Relaxed crystal structures

TiWSi (P-62m), relaxed in r2SCAN:
{"group": "P-62m", "cell": {"a": 6.901, "c": 3.271}, "sites": [["Ti", "3f", 0.392, 0, 0], ["W", "3g", 0.7357, 0, 0.5], ["Si", "1a", 0, 0, 0], ["Si", "2d", "1/3", "2/3", 0.5]]}
